Relaxed crystal structures

Zn2GeTe4 (I-42m), relaxed in HSE06+D3:
{"group": "I-42m", "cell": {"a": 5.963, "c": 11.421}, "sites": [["Zn", "4d", 0, 0.5, 0.25], ["Ge", "2a", 0, 0, 0], ["Te", "8i", 0.2363, 0.2363, 0.3851]]}

CuCd2GaTe4 (I-42m), relaxed in HSE06+D3:
{"group": "I-42m", "cell": {"a": 6.174, "c": 12.475}, "sites": [["Cu", "2a", 0, 0, 0], ["Cd", "4d", 0, 0.5, 0.25], ["Ga", "2b", 0, 0, 0.5], ["Te", "8i", 0.2478, 0.2478, 0.113]]}

TlNdTe4 (P4/nbm), relaxed in HSE06+D3:
{"group": "P4/nbm", "origin": 2, "cell": {"a": 6.809, "c": 8.287}, "sites": [["Tl", "2a", 0.25, 0.25, 0], ["Nd", "2b", 0.25, 0.25, 0.5], ["Te", "8m", 0.1072, 0.8928, 0.2739]]}

Zn2GeTe4 (I-4), relaxed in HSE06+D3:
{"group": "I-4", "cell": {"a": 5.834, "c": 11.667}, "sites": [["Ge", "2a", 0, 0, 0], ["Zn", "2b", 0, 0, 0.5], ["Zn", "2c", 0, 0.5, 0.25], ["Te", "8g", 0.269, 0.2209, 0.1361]]}
